Relaxed structures: P-3m1 BaMg2Bi2(0001) on I4/mmm Ba2ZrO4(001)

5 cells of BaMg2Bi2(0001) on 6 of Ba2ZrO4(001), with [1-100] along [010]; the film is strained by +3.2% and −0.7% in the plane and −0.8% along its normal. The learned potential PET-MAD placed the film on the substrate, for up to three pairs of terminations. DFT then relaxed up to 6 Å on each side of the interface, with the rest of the substrate held and the rest of the film rigid, and the same atoms of each slab alone.

The interface (51 Ba, 30 Bi, 30 Mg, 72 O and 18 Zr atoms), relaxed in r2SCAN+rVV10:
201
Lattice="-8.3632 0 0 -4.1816 -12.5449 0 0 0 56" pbc="T T F"
O -8.375 -12.541 6.893
O -4.193 -12.541 6.893
O -8.375 -8.359 6.893
O -4.193 -8.359 6.893
O -8.375 -4.177 6.893
O -4.193 -4.177 6.893
Ba -10.451 -10.452 7.011
Ba -6.269 -10.452 7.011
Ba -10.451 -6.27 7.011
Ba -6.269 -6.27 7.011
Ba -6.269 -2.088 7.011
Ba -2.087 -2.088 7.011
Zr -8.366 -12.543 8.957
Zr -4.185 -12.543 8.957
O -8.37 -10.452 8.962
O -4.188 -10.452 8.962
O -10.459 -8.366 8.96
Zr -8.366 -8.361 8.957
O -6.277 -8.366 8.96
Zr -4.185 -8.361 8.957
O -8.37 -6.27 8.962
O -4.188 -6.27 8.962
Zr -8.366 -4.179 8.957
O -6.277 -4.185 8.96
Zr -4.185 -4.179 8.957
O -2.095 -4.185 8.96
O -8.37 -2.088 8.962
O -4.188 -2.088 8.962
O -6.277 -0.003 8.96
O -2.095 -0.003 8.96
Ba -10.457 -10.454 10.965
Ba -6.276 -10.454 10.965
Ba -6.276 -6.272 10.965
Ba -2.094 -6.272 10.965
Ba -6.276 -2.09 10.965
Ba -2.094 -2.09 10.965
O -8.369 -12.537 11.107
O -4.187 -12.537 11.107
O -8.369 -8.355 11.107
O -4.187 -8.355 11.107
O -8.369 -4.173 11.107
O -4.187 -4.173 11.107
O -10.454 -10.454 13.57
O -6.272 -10.454 13.57
O -6.272 -6.272 13.57
O -2.091 -6.272 13.57
O -6.272 -2.091 13.57
O -2.091 -2.091 13.57
Ba -8.363 -8.363 13.706
Ba -4.182 -8.363 13.706
Ba -8.363 -4.182 13.706
Ba -4.182 -4.182 13.706
Ba -4.182 0 13.706
Ba 0 0 13.706
Zr -10.454 -10.454 15.689
O -8.363 -10.454 15.689
Zr -6.272 -10.454 15.689
O -4.182 -10.454 15.689
O -10.454 -8.363 15.689
O -6.272 -8.363 15.689
O -8.363 -6.272 15.689
Zr -6.272 -6.272 15.689
O -4.182 -6.272 15.689
Zr -2.091 -6.272 15.689
O -6.272 -4.182 15.689
O -2.091 -4.182 15.689
O -8.363 -2.091 15.689
Zr -6.272 -2.091 15.689
O -4.182 -2.091 15.689
Zr -2.091 -2.091 15.689
O -6.272 0 15.689
O -2.091 0 15.689
Ba -8.363 -8.363 17.671
Ba -4.182 -8.363 17.671
Ba -8.363 -4.182 17.671
Ba -4.182 -4.182 17.671
Ba -4.182 0 17.671
Ba 0 0 17.671
O -10.454 -10.454 17.807
O -6.272 -10.454 17.807
O -6.272 -6.272 17.807
O -2.091 -6.272 17.807
O -6.272 -2.091 17.807
O -2.091 -2.091 17.807
O -4.082 -8.359 20.207
O -8.38 -12.522 20.325
O -8.42 -8.373 20.326
O -8.407 -4.204 20.326
O -4.146 -4.16 20.285
O -8.337 -0.026 20.285
Ba -6.282 -10.46 20.416
Ba -10.428 -10.448 20.43
Ba -10.434 -6.279 20.434
Ba -6.28 -6.271 20.417
Ba -6.269 -2.089 20.428
Ba -2.086 -2.103 20.429
O -4.155 -10.46 22.317
O -6.271 -8.368 22.256
Zr -4.154 -8.364 22.341
O -4.16 -6.268 22.318
O -6.275 -4.193 22.337
Zr -8.353 -12.535 22.441
O -6.266 -12.532 22.368
Zr -4.176 -12.525 22.375
Zr -8.358 -8.366 22.435
Zr -8.364 -4.203 22.446
Zr -4.181 -4.205 22.381
O -8.361 -2.08 22.4
O -4.17 -2.105 22.391
O -8.367 -10.459 22.505
O -10.423 -8.367 22.499
O -8.364 -6.278 22.497
O -2.093 -4.178 22.489
O -6.267 -0.008 22.458
Ba -6.19 -10.359 24.33
O -4.268 -8.351 24.334
Ba -6.213 -6.372 24.321
Ba -6.271 -2.054 24.276
Ba -2.078 -2.134 24.303
O -4.267 -12.439 24.533
O -4.333 -4.268 24.528
Ba -10.512 -10.348 24.567
O -8.174 -8.379 24.596
Ba -2.204 -6.419 24.632
O -8.261 -4.013 24.564
O -4.105 -0.19 24.565
Mg -4.418 -12.451 26.488
Mg -4.527 -4.227 26.48
Mg -8.084 -8.396 26.644
Mg -8.178 -3.895 26.557
Mg -4.014 -0.347 26.554
Bi -10.711 -8.462 27.646
Bi -6.536 -10.89 27.726
Bi -6.54 -5.943 27.723
Bi -2.336 -3.034 27.697
Bi -6.506 -1.313 27.69
Ba -9.413 -10.917 29.824
Ba -5.09 -8.428 29.806
Ba -9.423 -5.957 29.805
Ba -0.986 -0.872 30.039
Ba -5.16 -3.461 30.06
Bi -3.804 -10.947 32.078
Bi -7.986 -8.438 32.078
Bi -3.804 -5.929 32.078
Bi -7.986 -3.42 32.078
Bi -3.804 -0.911 32.078
Mg -6.612 -10.947 32.997
Mg -10.793 -8.438 32.997
Mg -6.612 -5.929 32.997
Mg -2.43 -3.42 32.997
Mg -6.612 -0.911 32.997
Mg -3.778 -10.947 35.018
Mg -7.96 -8.438 35.018
Mg -3.778 -5.929 35.018
Mg -7.96 -3.42 35.018
Mg -3.778 -0.911 35.018
Bi -6.587 -10.947 35.936
Bi -10.768 -8.438 35.936
Bi -6.587 -5.929 35.936
Bi -2.405 -3.42 35.936
Bi -6.587 -0.911 35.936
Ba -9.377 -10.947 38.101
Ba -5.195 -8.438 38.101
Ba -9.377 -5.929 38.101
Ba -5.195 -3.42 38.101
Ba -1.013 -0.911 38.101
Bi -3.804 -10.947 40.263
Bi -7.986 -8.438 40.263
Bi -3.804 -5.929 40.263
Bi -7.986 -3.42 40.263
Bi -3.804 -0.911 40.263
Mg -6.612 -10.947 41.182
Mg -10.793 -8.438 41.182
Mg -6.612 -5.929 41.182
Mg -2.43 -3.42 41.182
Mg -6.612 -0.911 41.182
Mg -3.778 -10.947 43.203
Mg -7.96 -8.438 43.203
Mg -3.778 -5.929 43.203
Mg -7.96 -3.42 43.203
Mg -3.778 -0.911 43.203
Bi -6.587 -10.947 44.121
Bi -10.768 -8.438 44.121
Bi -6.587 -5.929 44.121
Bi -2.405 -3.42 44.121
Bi -6.587 -0.911 44.121
Ba -9.391 -10.946 46.304
Ba -5.21 -8.437 46.304
Ba -9.391 -5.928 46.304
Ba -5.21 -3.419 46.304
Ba -1.028 -0.91 46.304
Bi -3.821 -10.952 48.581
Bi -8.002 -8.443 48.581
Bi -3.821 -5.934 48.581
Bi -8.002 -3.425 48.581
Bi -3.821 -0.916 48.581
Mg -6.638 -10.949 49.099
Mg -10.82 -8.44 49.099
Mg -6.638 -5.931 49.099
Mg -2.457 -3.422 49.099
Mg -6.638 -0.913 49.099

The strained slab of P-3m1 BaMg2Bi2(0001) alone (15 Ba, 30 Bi and 30 Mg atoms), relaxed in r2SCAN+rVV10:
75
Lattice="-8.3632 0 0 -4.1816 -12.5449 0 0 0 35.84" pbc="T T F"
Mg -3.709 -10.963 6.894
Mg -7.891 -8.454 6.894
Mg -3.709 -5.945 6.894
Mg -7.891 -3.436 6.894
Mg -3.709 -0.927 6.894
Bi -6.524 -10.963 7.443
Bi -10.706 -8.454 7.443
Bi -6.524 -5.945 7.442
Bi -2.342 -3.436 7.442
Bi -6.524 -0.927 7.443
Ba -9.314 -10.963 9.736
Ba -5.133 -8.455 9.733
Ba -9.315 -5.946 9.735
Ba -5.133 -3.436 9.734
Ba -0.951 -0.928 9.736
Bi -3.766 -10.964 11.898
Bi -7.947 -8.455 11.898
Bi -3.766 -5.946 11.898
Bi -7.947 -3.437 11.898
Bi -3.766 -0.928 11.898
Mg -6.573 -10.964 12.817
Mg -10.755 -8.455 12.817
Mg -6.573 -5.946 12.817
Mg -2.392 -3.437 12.817
Mg -6.573 -0.928 12.817
Mg -3.739 -10.964 14.837
Mg -7.921 -8.455 14.837
Mg -3.739 -5.946 14.837
Mg -7.921 -3.437 14.837
Mg -3.739 -0.928 14.837
Bi -6.548 -10.963 15.755
Bi -10.73 -8.454 15.755
Bi -6.548 -5.946 15.755
Bi -2.366 -3.437 15.755
Bi -6.548 -0.928 15.755
Ba -9.338 -10.964 17.92
Ba -5.156 -8.455 17.92
Ba -9.338 -5.946 17.92
Ba -5.156 -3.437 17.92
Ba -0.974 -0.928 17.92
Bi -3.766 -10.964 20.083
Bi -7.947 -8.455 20.083
Bi -3.766 -5.946 20.083
Bi -7.947 -3.437 20.083
Bi -3.766 -0.928 20.083
Mg -6.573 -10.964 21.002
Mg -10.755 -8.455 21.002
Mg -6.573 -5.946 21.002
Mg -2.392 -3.437 21.002
Mg -6.573 -0.928 21.002
Mg -3.739 -10.964 23.022
Mg -7.921 -8.455 23.022
Mg -3.739 -5.946 23.022
Mg -7.921 -3.437 23.022
Mg -3.739 -0.928 23.022
Bi -6.548 -10.963 23.94
Bi -10.73 -8.454 23.94
Bi -6.548 -5.946 23.94
Bi -2.366 -3.437 23.94
Bi -6.548 -0.928 23.94
Ba -9.352 -10.963 26.124
Ba -5.171 -8.454 26.124
Ba -9.352 -5.945 26.124
Ba -5.171 -3.436 26.124
Ba -0.989 -0.927 26.124
Bi -3.782 -10.969 28.401
Bi -7.964 -8.46 28.401
Bi -3.782 -5.951 28.401
Bi -7.964 -3.442 28.401
Bi -3.782 -0.933 28.401
Mg -6.6 -10.966 28.919
Mg -10.781 -8.457 28.919
Mg -6.6 -5.948 28.919
Mg -2.418 -3.439 28.919
Mg -6.6 -0.93 28.919
